Relaxed structures: RbSc2F7

In RbSc2F7, a fraction x of the Sc atoms was replaced by Ga. Every composition used one cell of 10 atoms with 2 of these sites, and the atoms and the lattice relaxed.

RbSc2F7 (Cmmm), relaxed in PBEsol (VASP):
{"group": "Cmmm", "cell": {"a": 6.516, "b": 10.745, "c": 4.066}, "sites": [["F", "2c", 0, 0.5, 0.5], ["F", "4i", 0, 0.3006, 0], ["F", "8q", 0.1894, 0.1469, 0.5], ["Rb", "2a", 0, 0, 0], ["Sc", "4j", 0, 0.308, 0.5]]}

RbScGaF7 (Amm2), relaxed in PBEsol (VASP):
{"group": "Amm2", "cell": {"a": 3.975, "b": 6.353, "c": 10.639}, "sites": [["F", "2a", 0, 0, 0.2998], ["F", "2a", 0, 0, 0.6971], ["F", "2b", 0.5, 0, 0.5046], ["F", "4e", 0.5, 0.184, 0.8514], ["F", "4e", 0.5, 0.1982, 0.1472], ["Ga", "2b", 0.5, 0, 0.6911], ["Rb", "2a", 0, 0, 0.9999], ["Sc", "2b", 0.5, 0, 0.3104]]}

RbGa2F7 (Cmmm), unstable to distortion according to a learned potential, relaxed in PBEsol (VASP):
{"group": "Cmmm", "cell": {"a": 6.12, "b": 10.809, "c": 3.839}, "sites": [["F", "2c", 0, 0.5, 0.5], ["F", "4i", 0, 0.303, 0], ["F", "8q", 0.1938, 0.1493, 0.5], ["Ga", "4j", 0, 0.3144, 0.5], ["Rb", "2a", 0, 0, 0]]}
